Relaxed surfaces of TaTe5 (Cmcm)

Miller indices refer to the conventional cell with roughly a = 3.8 Å, b = 15.1 Å, c = 14.1 Å. A slab's termination, or an adsorbate's site, needn't be the most stable one. Unless it was free, the lattice is the bulk crystal's, which may come from another functional.

A (010) slab with H added as an adsorbate (HTa4Te20), relaxed in RPBE with the first 12 atoms held:
25
Lattice="7.5914 0 0 0 13.955 0 0 0 19.6486" pbc="T T F"
Te 0 9.068 6.143
Te 3.796 9.068 6.143
Te 0 11.865 6.143
Te 3.796 11.865 6.143
Te 1.898 3.489 7.146
Te 5.694 3.489 7.146
Ta 1.898 10.466 7.83
Ta 5.694 10.466 7.83
Te 0 0.942 7.866
Te 3.796 0.942 7.866
Te 0 6.035 7.866
Te 3.796 6.035 7.866
Te 1.899 12.968 9.146
Te 1.897 7.937 9.223
Te 5.693 7.906 9.268
Te 5.695 13.015 9.26
Ta 0.121 3.5 9.388
Ta 3.673 3.499 9.387
Te 3.799 10.469 9.999
Te 7.587 10.464 9.999
H 1.849 0.437 10.912
Te 1.901 5.134 10.926
Te 5.692 2.118 10.976
Te 5.694 4.86 11.008
Te 1.889 2.141 11.29

A (010) slab with H added as an adsorbate (HTa4Te20), relaxed in RPBE with the first 12 atoms held:
25
Lattice="7.5914 0 0 0 13.955 0 0 0 19.6486" pbc="T T F"
Te 0 9.068 6.143
Te 3.796 9.068 6.143
Te 0 11.865 6.143
Te 3.796 11.865 6.143
Te 1.898 3.489 7.146
Te 5.694 3.489 7.146
Ta 1.898 10.466 7.83
Ta 5.694 10.466 7.83
Te 0 0.942 7.866
Te 3.796 0.942 7.866
Te 0 6.035 7.866
Te 3.796 6.035 7.866
Ta 3.647 3.489 9.346
Te 1.899 7.892 9.259
Te 5.687 7.903 9.267
Te 1.899 13.04 9.259
Te 5.687 13.03 9.267
Ta 0.087 3.489 9.446
Te 3.801 10.466 9.998
Te 7.59 10.466 9.997
Te 5.611 2.089 10.928
Te 5.611 4.889 10.928
Te 2.016 2.011 11.083
Te 2.016 4.966 11.083
H 0.12 3.489 11.167

A (010) slab with N added as an adsorbate (NTa4Te20), relaxed in RPBE with the first 12 atoms held:
25
Lattice="7.5914 0 0 0 13.955 0 0 0 19.6486" pbc="T T F"
Te 0 9.068 6.143
Te 3.796 9.068 6.143
Te 0 11.865 6.143
Te 3.796 11.865 6.143
Te 1.898 3.489 7.146
Te 5.694 3.489 7.146
Ta 1.898 10.466 7.83
Ta 5.694 10.466 7.83
Te 0 0.942 7.866
Te 3.796 0.942 7.866
Te 0 6.035 7.866
Te 3.796 6.035 7.866
Te 5.687 7.908 9.219
Te 1.893 13.028 9.247
Te 1.894 7.911 9.272
Te 5.7 13.048 9.252
Ta 7.338 3.533 9.435
Ta 4.038 3.435 9.526
Te 0.005 10.467 9.998
Te 3.795 10.494 9.997
N 5.757 2.431 10.097
Te 1.74 2.071 10.906
Te 1.923 4.841 11.006
Te 5.787 5.314 11.151
Te 5.216 2.595 12.113

A (010) slab with C added as an adsorbate (CTa4Te20), relaxed in RPBE with the first 12 atoms held:
25
Lattice="7.5914 0 0 0 13.955 0 0 0 19.6486" pbc="T T F"
Te 0 9.068 6.143
Te 3.796 9.068 6.143
Te 0 11.865 6.143
Te 3.796 11.865 6.143
Te 1.898 3.489 7.146
Te 5.694 3.489 7.146
Ta 1.898 10.466 7.83
Ta 5.694 10.466 7.83
Te 0 0.942 7.866
Te 3.796 0.942 7.866
Te 0 6.035 7.866
Te 3.796 6.035 7.866
Te 1.853 7.844 9.234
Te 1.932 13.018 9.249
Ta 3.827 3.512 9.323
Ta 7.569 3.495 9.324
Te 5.646 13.015 9.264
C 5.538 9.123 9.354
Te 3.745 10.286 10.011
Te 0.121 10.776 10.009
Te 1.902 2.131 11.015
Te 5.692 2.074 11.002
Te 1.895 4.902 10.987
Te 5.693 4.953 11.001
Te 6.182 7.97 10.998

A (010) slab with O added as an adsorbate (OTa4Te20), relaxed in RPBE with the first 12 atoms held:
25
Lattice="7.5914 0 0 0 13.955 0 0 0 19.6486" pbc="T T F"
Te 0 9.068 6.143
Te 3.796 9.068 6.143
Te 0 11.865 6.143
Te 3.796 11.865 6.143
Te 1.898 3.489 7.146
Te 5.694 3.489 7.146
Ta 1.898 10.466 7.83
Ta 5.694 10.466 7.83
Te 0 0.942 7.866
Te 3.796 0.942 7.866
Te 0 6.035 7.866
Te 3.796 6.035 7.866
Te 1.896 7.892 9.247
Te 5.695 7.892 9.248
Te 1.896 13.026 9.234
Te 5.695 13.026 9.235
Ta 3.795 3.429 9.43
Ta 7.59 3.437 9.43
Te 0 10.475 9.997
Te 3.796 10.475 9.997
O 7.59 2.226 10.751
Te 1.934 4.881 10.98
Te 5.652 4.882 10.984
Te 2.465 1.889 11.592
Te 5.122 1.892 11.594
